Relaxed point defects in MgTi5N6 (C2/m)

Each is one defect in a periodic cell, named by the atoms that it adds and removes. Nearby atoms may have rearranged, and its site needn't be the most stable one. Unless it was free, the lattice is the bulk crystal's, which may come from another functional.

Br in place of one N atom (BrMg8N47Ti40), relaxed in r2SCAN:
96
Lattice="10.3795 0 -0.0052 -3.4838 0 9.7859 -3.4478 -8.9748 -4.8903" pbc="T T T"
N 0.011 -8.973 -3.678
N 2.622 -7.478 -3.658
N -2.575 -7.471 -3.645
Ti 5.94 -7.687 -2.579
Ti -1.448 -5.96 -2.594
Ti 0.933 -7.526 -2.456
Ti -1.726 -8.966 -2.436
Ti 3.496 -5.947 -2.441
N 6.914 -2.988 -1.258
N -3.45 -8.968 -1.215
N -0.856 -7.469 -1.24
N 4.318 -7.47 -1.24
N 1.74 -5.991 -1.244
Br 6.941 -5.958 -1.223
N -0.843 -4.486 -1.225
N 4.334 -4.481 -1.218
N 1.732 -2.976 -1.239
Mg 5.193 -8.966 -0.002
Ti 2.578 -7.501 -0.004
Ti 0.005 -5.982 0.012
Mg 2.57 -4.467 -0.003
Ti 0.027 -2.988 -0.017
Ti 5.181 -3.001 -0.014
Ti 2.604 -1.478 -0.009
Ti 7.789 -1.466 0.007
Mg 5.193 -0.004 -0.001
Mg -2.494 -4.316 0.138
Ti -2.492 -7.669 0.194
Ti 4.981 -5.968 0.201
N 3.449 -8.974 1.218
N 0.856 -4.486 1.218
N 6.04 -4.485 1.224
N 3.457 -2.981 1.245
N 0.873 -1.505 1.244
N 6.045 -1.513 1.236
N 8.628 -0.052 1.159
N -4.327 -7.473 1.262
N 0.862 -7.477 1.251
N -1.723 -6 1.253
N 3.388 -5.978 1.282
N -1.703 -2.948 1.285
Ti 1.751 -5.952 2.444
Ti 1.715 -3.019 2.442
Ti 4.319 -1.461 2.437
Ti 6.89 -0.015 2.443
Ti -0.841 -7.503 2.472
Ti 4.315 -7.527 2.478
Ti -3.454 -5.957 2.453
Ti -0.856 -4.481 2.463
Ti 4.312 -4.477 2.469
Ti 6.885 -3.017 2.462
Ti -0.875 -1.486 2.457
N -2.593 -7.478 3.649
N -0.011 -5.993 3.646
N -0.012 -2.987 3.65
N 5.183 -2.975 3.648
N 2.585 -1.492 3.631
N 7.768 -1.508 3.65
N 2.578 -7.478 3.66
N 5.181 -5.993 3.655
N -2.593 -4.484 3.676
N 2.582 -4.477 3.683
N 5.186 -0.007 3.677
Ti 3.46 -2.98 4.831
Ti -4.322 -7.5 4.868
Ti 0.842 -7.483 4.875
Ti -1.743 -5.979 4.912
Ti 3.448 -5.975 4.914
Mg 0.833 -4.501 4.863
Mg 6.051 -4.464 4.861
Ti -1.741 -2.996 4.882
Ti 0.847 -1.521 4.874
Ti 6.051 -1.479 4.894
Mg 3.48 -0.013 4.885
N -3.394 -5.979 6.07
N 1.719 -5.983 6.133
N -0.873 -4.479 6.103
N 4.312 -4.486 6.107
N -3.466 -2.98 6.133
N 1.673 -2.936 6.073
N -0.893 -1.497 6.136
N 4.324 -1.503 6.133
N 1.759 -0.052 6.146
Ti 2.467 -4.257 7.167
Ti -2.583 -4.468 7.342
Ti -0.081 -3.002 7.336
Ti 5.164 -3.025 7.321
Ti -2.625 -1.464 7.331
Ti 2.574 -1.432 7.347
Ti 5.176 -0.002 7.342
Ti -0.029 -0.012 7.366
N 6.031 -1.509 8.531
N 0.838 -1.507 8.553
N -1.749 -0.009 8.576
N 3.443 -0.004 8.571
Mg -3.466 -0.014 9.77
